Relaxed structures from a DFT study of atomic O adsorbed on Ru(0001) precovered with 2.0 tmm per nm²

They can include metastable forms and reference structures, such as a clean host or a free molecule. Learned potentials proposed many of the starting structures, and made any amorphous part.

A slab (C8H12ORu64), relaxed in rev-vdW-DF2 with the first 32 atoms held:
85
Lattice="10.8425 0 0 -5.4212 9.3898 0 0 0 22.5" pbc="T T F"
Ru 0 1.565 6
Ru 2.711 1.565 6
Ru 5.421 1.565 6
Ru 8.132 1.565 6
Ru -1.355 3.912 6
Ru 1.355 3.912 6
Ru 4.066 3.912 6
Ru 6.777 3.912 6
Ru -2.711 6.26 6
Ru 0 6.26 6
Ru 2.711 6.26 6
Ru 5.421 6.26 6
Ru -4.066 8.607 6
Ru -1.355 8.607 6
Ru 1.355 8.607 6
Ru 4.066 8.607 6
Ru 1.355 0.783 8.138
Ru 4.066 0.783 8.138
Ru 6.777 0.783 8.138
Ru 9.487 0.783 8.138
Ru 0 3.13 8.138
Ru 2.711 3.13 8.138
Ru 5.421 3.13 8.138
Ru 8.132 3.13 8.138
Ru -1.355 5.477 8.138
Ru 1.355 5.477 8.138
Ru 4.066 5.477 8.138
Ru 6.777 5.477 8.138
Ru -2.711 7.825 8.138
Ru 0 7.825 8.138
Ru 2.711 7.825 8.138
Ru 5.421 7.825 8.138
Ru 4.07 3.902 10.248
Ru 4.07 8.601 10.233
Ru -0.005 1.561 10.286
Ru 2.721 1.57 10.266
Ru 5.421 1.569 10.262
Ru 8.148 1.561 10.287
Ru -1.352 3.911 10.281
Ru 1.359 3.905 10.268
Ru 6.783 3.904 10.266
Ru -2.699 6.26 10.259
Ru -0.002 6.263 10.26
Ru 2.716 6.265 10.274
Ru 5.424 6.264 10.276
Ru -4.069 8.604 10.288
Ru -1.347 8.596 10.264
Ru 1.366 8.602 10.285
Ru 1.388 0.813 12.316
Ru 4.068 0.777 12.299
Ru 6.753 0.811 12.313
Ru -0.019 3.096 12.326
Ru 8.155 3.089 12.327
Ru 1.368 5.501 12.301
Ru 6.769 5.503 12.301
Ru 9.489 0.873 12.402
Ru 2.696 3.125 12.374
Ru 5.443 3.127 12.37
Ru 4.066 5.447 12.363
Ru -1.352 5.455 12.361
Ru -2.742 7.836 12.365
Ru 0.039 7.832 12.371
Ru 2.661 7.79 12.374
Ru 5.469 7.789 12.372
O 4.07 8.618 13.539
C 2.813 3.161 14.544
C 5.332 3.173 14.54
C 4.069 3.892 14.526
C 4.063 5.343 14.53
C -1.37 5.587 14.523
C -1.362 7.039 14.511
C -2.616 7.772 14.528
C -0.102 7.76 14.531
H 2.874 2.14 14.939
H 5.283 2.152 14.938
H 6.183 3.733 14.944
H -2.285 5.128 14.917
H -0.465 5.117 14.928
H 3.152 5.809 14.921
H 4.972 5.816 14.921
H -3.475 7.223 14.932
H 0.751 7.201 14.935
H -2.553 8.792 14.928
H -0.155 8.779 14.935
H 1.958 3.712 14.95

A slab (C8H12ORu64), relaxed in rev-vdW-DF2 with the first 32 atoms held:
85
Lattice="10.8425 0 0 -5.4212 9.3898 0 0 0 22.5" pbc="T T F"
Ru 0 1.565 6
Ru 2.711 1.565 6
Ru 5.421 1.565 6
Ru 8.132 1.565 6
Ru -1.355 3.912 6
Ru 1.355 3.912 6
Ru 4.066 3.912 6
Ru 6.777 3.912 6
Ru -2.711 6.26 6
Ru 0 6.26 6
Ru 2.711 6.26 6
Ru 5.421 6.26 6
Ru -4.066 8.607 6
Ru -1.355 8.607 6
Ru 1.355 8.607 6
Ru 4.066 8.607 6
Ru 1.355 0.783 8.138
Ru 4.066 0.783 8.138
Ru 6.777 0.783 8.138
Ru 9.487 0.783 8.138
Ru 0 3.13 8.138
Ru 2.711 3.13 8.138
Ru 5.421 3.13 8.138
Ru 8.132 3.13 8.138
Ru -1.355 5.477 8.138
Ru 1.355 5.477 8.138
Ru 4.066 5.477 8.138
Ru 6.777 5.477 8.138
Ru -2.711 7.825 8.138
Ru 0 7.825 8.138
Ru 2.711 7.825 8.138
Ru 5.421 7.825 8.138
Ru 4.076 3.905 10.25
Ru 4.065 8.609 10.225
Ru 0.002 1.552 10.28
Ru 2.724 1.569 10.272
Ru 5.417 1.557 10.254
Ru 8.149 1.563 10.293
Ru -1.349 3.913 10.267
Ru 1.368 3.918 10.275
Ru 6.781 3.905 10.259
Ru -2.698 6.252 10.263
Ru 0.01 6.258 10.282
Ru 2.724 6.251 10.274
Ru 5.41 6.274 10.277
Ru -4.074 8.604 10.282
Ru -1.344 8.602 10.276
Ru 1.359 8.601 10.265
Ru 1.391 0.847 12.319
Ru -0.005 3.113 12.326
Ru 5.414 3.129 12.291
Ru 8.173 3.118 12.316
Ru 2.699 3.155 12.318
Ru -1.315 5.456 12.314
Ru 1.391 5.487 12.329
Ru -2.743 7.833 12.327
Ru 4.047 0.792 12.359
Ru 6.766 0.815 12.351
Ru 9.504 0.872 12.387
Ru 4.098 5.435 12.412
Ru 6.819 5.427 12.353
Ru 0.026 7.799 12.375
Ru 2.674 7.781 12.354
Ru 5.511 7.833 12.421
O 3.996 8.648 13.538
C 6.452 7.461 14.339
C 5.4 0.044 14.511
C 4.137 0.758 14.524
C 6.646 0.788 14.51
C 7.099 5.056 14.525
C 4.645 5.664 14.53
C 6.067 6.041 14.464
H -3.287 7.598 14.487
C 0.002 7.981 14.535
H 3.284 0.209 14.94
H 7.524 0.249 14.883
H 4.187 1.787 14.902
H 6.571 1.804 14.916
H 6.823 4.051 14.858
H -2.749 5.371 14.858
H 3.993 6.459 14.914
H -0.9 7.509 14.944
H 0.921 7.537 14.937
H 4.464 4.71 15.041
H 5.919 8.182 14.974

A slab (C8H12ORu64), relaxed in rev-vdW-DF2 with the first 32 atoms held:
85
Lattice="10.8425 0 0 -5.4212 9.3898 0 0 0 22.5" pbc="T T F"
Ru 0 1.565 6
Ru 2.711 1.565 6
Ru 5.421 1.565 6
Ru 8.132 1.565 6
Ru -1.355 3.912 6
Ru 1.355 3.912 6
Ru 4.066 3.912 6
Ru 6.777 3.912 6
Ru -2.711 6.26 6
Ru 0 6.26 6
Ru 2.711 6.26 6
Ru 5.421 6.26 6
Ru -4.066 8.607 6
Ru -1.355 8.607 6
Ru 1.355 8.607 6
Ru 4.066 8.607 6
Ru 1.355 0.783 8.138
Ru 4.066 0.783 8.138
Ru 6.777 0.783 8.138
Ru 9.487 0.783 8.138
Ru 0 3.13 8.138
Ru 2.711 3.13 8.138
Ru 5.421 3.13 8.138
Ru 8.132 3.13 8.138
Ru -1.355 5.477 8.138
Ru 1.355 5.477 8.138
Ru 4.066 5.477 8.138
Ru 6.777 5.477 8.138
Ru -2.711 7.825 8.138
Ru 0 7.825 8.138
Ru 2.711 7.825 8.138
Ru 5.421 7.825 8.138
Ru 8.132 1.565 10.237
Ru 4.052 3.92 10.245
Ru 5.436 1.547 10.273
Ru -0.003 1.56 10.288
Ru 2.717 1.564 10.272
Ru -1.359 3.912 10.287
Ru 1.368 3.912 10.258
Ru 6.8 3.908 10.271
Ru 2.716 6.248 10.258
Ru -2.697 6.253 10.26
Ru 0.008 6.256 10.275
Ru 5.426 6.255 10.271
Ru -4.066 8.607 10.268
Ru -1.343 8.6 10.26
Ru 1.353 8.611 10.286
Ru 4.069 8.612 10.289
Ru 1.304 0.787 12.316
Ru 4.116 0.793 12.305
Ru 0.027 3.143 12.315
Ru 5.415 3.13 12.286
Ru 6.794 5.431 12.303
Ru -2.754 7.85 12.334
Ru 2.716 7.794 12.315
Ru 5.391 7.867 12.316
Ru 9.567 0.738 12.399
Ru 6.723 0.76 12.386
Ru 2.731 3.085 12.362
Ru 8.124 3.186 12.384
Ru -1.389 5.464 12.386
Ru 1.38 5.468 12.374
Ru 4.121 5.478 12.359
Ru -0.007 7.859 12.389
O 8.149 1.554 13.546
C 2.898 3.118 14.523
C 2.962 4.564 14.494
C 1.729 5.335 14.507
C 4.23 5.263 14.513
C -1.696 5.756 14.519
C -1.673 7.213 14.501
C -2.92 7.938 14.493
C -0.419 7.955 14.524
H 5.091 4.67 14.846
H -2.657 5.334 14.846
H 3.803 2.612 14.88
H 1.978 2.697 14.947
H 1.862 6.343 14.916
H -3.801 7.39 14.851
H -2.883 8.972 14.856
H -0.528 8.996 14.858
H 0.89 4.802 14.968
H -0.86 5.277 15.034
H 4.208 6.266 14.956
H 0.409 7.46 15.035
